Relaxed point defects in ScIn5Al6O18 (Cm)

Each is one defect in a periodic cell, named by the atoms that it adds and removes. Nearby atoms may have rearranged, and its site needn't be the most stable one. Unless it was free, the lattice is the bulk crystal's, which may come from another functional.

One interstitial H atom (Al18HIn15O54Sc3, charge +1), loosely relaxed in r2SCAN:
91
Lattice="0 9.4553 0 -7.5671 4.7277 5.7955 11.6336 0 5.7997" pbc="T T T"
Al -1.376 3.153 1.221
Al -1.373 6.303 1.221
O -0.539 1.571 1.445
O -0.538 7.884 1.445
Al -1.331 9.455 1.356
O -0.551 4.727 1.46
In 1.628 1.574 1.807
In 1.6 4.73 1.796
In 1.629 7.878 1.807
O 3.751 1.56 2.474
O -2.65 3.156 2.468
O 3.74 4.728 2.471
O -2.65 6.3 2.466
O 3.752 7.896 2.475
O -2.671 9.455 2.497
O 1.506 3.155 3.338
O 1.507 6.301 3.34
O 1.535 9.456 3.356
In 3.648 3.153 4.008
Sc -2.734 4.729 4.019
In 3.648 6.304 4.008
In -2.758 7.869 4.031
Sc 3.653 9.456 4.019
In -2.759 11.041 4.032
O 5.807 3.153 4.342
O -0.634 4.728 4.335
O 5.807 6.306 4.343
O -0.602 7.883 4.328
O 5.762 9.457 4.325
O -0.602 11.03 4.327
Al 6.601 1.573 4.572
Al 0.215 3.157 4.574
Al 6.633 4.729 4.577
Al 0.214 6.3 4.575
Al 6.601 7.886 4.572
Al 0.232 9.456 4.579
O 9.796 3.177 5.323
O -3.02 6.245 5.334
O 9.799 6.279 5.322
O 3.386 7.928 5.322
O 3.387 10.984 5.322
O -3.02 12.668 5.334
O 3.366 4.729 5.361
O -3.065 9.455 5.356
O 9.594 9.454 5.453
H 8.635 9.449 5.584
O 7.192 1.522 6.229
O 0.736 3.149 6.246
O -5.671 4.726 6.25
O 7.14 4.728 6.25
O 0.736 6.306 6.247
O -5.685 7.876 6.242
O 7.195 7.935 6.228
O -5.683 11.034 6.241
O 0.723 9.455 6.253
Al 3.893 4.728 7.022
Al -2.545 6.295 7.022
Al 3.855 7.887 7.004
Al -2.547 9.456 7.024
Al 3.855 11.024 7.004
Al -2.545 12.616 7.022
O 4.697 3.136 7.264
O -1.704 4.728 7.274
O 4.698 6.319 7.263
O -1.722 7.875 7.257
O 4.688 9.455 7.256
O -1.722 11.036 7.257
In 6.863 3.141 7.579
In 0.431 4.727 7.58
In 6.864 6.316 7.578
In 0.422 7.883 7.593
In 6.79 9.455 7.649
In 0.422 11.029 7.592
O 2.578 7.918 8.247
O 2.578 10.992 8.247
O 2.611 4.729 8.297
O 6.78 4.729 9.141
O 6.72 7.864 9.143
O 6.721 11.047 9.143
O 0.361 6.285 9.155
O 0.374 9.457 9.156
O 0.361 12.627 9.155
In 2.505 6.352 9.733
In 2.507 12.56 9.731
Sc 2.479 9.455 9.826
O 4.587 9.456 10.119
O 4.605 6.28 10.151
O 4.607 12.63 10.151
Al 5.494 4.727 10.37
Al 5.427 7.88 10.381
Al 5.429 11.03 10.381

One interstitial H atom (Al18HIn15O54Sc3, charge -1), relaxed in r2SCAN:
91
Lattice="0 9.4553 0 -7.5671 4.7277 5.7955 11.6336 0 5.7997" pbc="T T T"
Al -1.389 3.148 1.242
Al -1.389 6.305 1.242
Al -1.417 9.454 1.241
O -0.582 1.567 1.483
O -0.569 4.726 1.514
O -0.582 7.886 1.483
In 1.562 1.569 1.831
In 1.588 4.725 1.799
In 1.561 7.883 1.831
O 3.653 4.726 2.444
O 3.698 1.533 2.467
O -2.678 3.159 2.47
O -2.678 6.292 2.47
O 3.698 7.92 2.467
O -2.673 9.454 2.516
O 1.479 3.151 3.361
O 1.479 6.302 3.36
O 1.498 9.455 3.395
In 3.65 3.137 3.988
Sc -2.763 4.726 3.982
In 3.649 6.315 3.989
Sc 3.626 9.455 4.045
In -2.777 7.873 4.074
In -2.778 11.033 4.074
O -0.618 7.868 4.339
O -0.618 11.041 4.339
O 5.761 3.06 4.414
O -0.655 4.726 4.38
Al 6.535 4.727 4.43
O 5.76 6.394 4.414
O 5.735 9.455 4.361
Al 6.611 1.537 4.62
Al 0.206 3.154 4.615
Al 0.206 6.299 4.614
Al 6.611 7.916 4.619
Al 0.187 9.454 4.614
O 9.821 3.191 5.349
O 3.366 4.726 5.333
O -3.135 6.204 5.304
O 9.822 6.263 5.348
O 3.329 7.93 5.333
O 3.33 10.98 5.333
O -3.135 12.703 5.305
O -2.991 9.453 5.438
O 9.75 9.455 5.355
O 7.021 4.725 6.174
O 7.169 1.54 6.275
O 0.746 3.139 6.274
O -5.72 4.726 6.268
O 0.745 6.313 6.274
O -5.729 7.862 6.257
O 7.17 7.913 6.275
O 0.635 9.453 6.302
O -5.729 11.044 6.258
Al 3.853 4.726 7.01
Al -2.623 6.25 6.984
Al 3.811 7.881 7.018
Al 3.812 11.026 7.018
Al -2.623 12.655 6.984
O -1.737 7.743 7.135
O -1.737 11.162 7.134
Al -2.44 9.453 7.166
O 4.655 3.136 7.263
O -1.744 4.725 7.257
O 4.655 6.316 7.262
O 4.662 9.453 7.262
In 6.821 3.16 7.554
In 0.412 4.726 7.592
In 6.821 6.292 7.553
In 6.812 9.454 7.644
In 0.361 7.881 7.66
In 0.361 11.026 7.66
O 2.57 4.727 8.26
O 2.561 7.889 8.279
O 2.561 11.019 8.278
H -1.605 9.453 8.607
O 6.745 4.727 9.121
O 0.325 6.28 9.167
O 6.724 7.867 9.151
O 6.724 11.041 9.152
O 0.325 12.629 9.167
O 0.501 9.455 9.252
In 2.475 6.31 9.801
Sc 2.5 9.455 9.84
In 2.475 12.6 9.801
O 4.626 6.291 10.127
O 4.617 9.454 10.125
O 4.626 12.617 10.127
Al 5.469 4.726 10.376
Al 5.429 7.871 10.382
Al 5.429 11.036 10.382

One interstitial H atom (Al18HIn15O54Sc3, atomic moments summing to 0.7 μB), loosely relaxed in r2SCAN:
91
Lattice="0 9.4553 0 -7.5671 4.7277 5.7955 11.6336 0 5.7997" pbc="T T T"
Al -1.374 3.157 1.221
Al -1.373 6.299 1.222
O -0.536 1.575 1.448
O -0.535 7.881 1.45
Al -1.328 9.455 1.362
O -0.543 4.728 1.465
In 1.629 1.568 1.805
In 1.602 4.727 1.794
In 1.629 7.887 1.806
O 3.752 1.557 2.474
O -2.642 3.161 2.472
O 3.738 4.729 2.471
O -2.641 6.295 2.472
O 3.752 7.9 2.474
O -2.66 9.456 2.51
O 1.505 3.152 3.337
O 1.505 6.304 3.337
O 1.537 9.456 3.362
In 3.648 3.147 4.009
Sc -2.737 4.728 4.017
In 3.648 6.31 4.008
In -2.76 7.869 4.034
Sc 3.651 9.456 4.02
In -2.76 11.042 4.034
O 5.801 3.155 4.34
O -0.633 4.729 4.329
O 5.802 6.302 4.34
O -0.601 7.885 4.324
O 5.754 9.456 4.328
O -0.602 11.028 4.324
Al 6.599 1.573 4.567
Al 0.21 3.156 4.568
Al 6.636 4.728 4.577
Al 0.211 6.301 4.568
Al 6.6 7.884 4.568
Al 0.23 9.456 4.578
O 9.8 3.186 5.326
O -3.013 6.242 5.338
O 9.802 6.269 5.326
O 3.379 7.932 5.323
O 3.378 10.979 5.324
O -3.013 12.67 5.338
O 3.356 4.729 5.351
O -3.065 9.456 5.363
O 9.576 9.453 5.481
H 8.614 9.45 5.605
O 7.193 1.526 6.221
O 0.732 3.146 6.234
O 7.143 4.729 6.247
O 0.731 6.311 6.234
O -5.671 7.875 6.243
O 7.193 7.93 6.221
O -5.672 11.035 6.244
O -5.655 4.727 6.251
O 0.714 9.456 6.251
Al 3.883 4.728 7.012
Al -2.543 6.294 7.025
Al 3.85 7.889 7.006
Al -2.548 9.456 7.027
Al 3.85 11.022 7.006
Al -2.543 12.619 7.025
O 4.687 3.137 7.255
O -1.706 4.728 7.275
O 4.689 6.318 7.254
O -1.728 7.876 7.257
O 4.686 9.455 7.252
O -1.728 11.036 7.257
In 6.86 3.138 7.576
In 0.436 4.727 7.572
In 6.861 6.318 7.577
In 0.422 7.881 7.594
In 6.792 9.456 7.644
In 0.422 11.032 7.594
O 2.576 7.926 8.247
O 2.576 10.985 8.248
O 2.597 4.729 8.27
O 6.792 4.728 9.146
O 0.348 6.289 9.145
O 6.728 7.867 9.15
O 0.349 12.622 9.147
O 0.373 9.456 9.158
O 6.729 11.042 9.151
In 2.508 6.345 9.738
In 2.509 12.566 9.737
Sc 2.478 9.455 9.826
O 4.592 9.455 10.125
O 4.626 6.281 10.153
O 4.626 12.628 10.152
Al 5.505 4.727 10.372
Al 5.434 7.88 10.382
Al 5.434 11.029 10.384
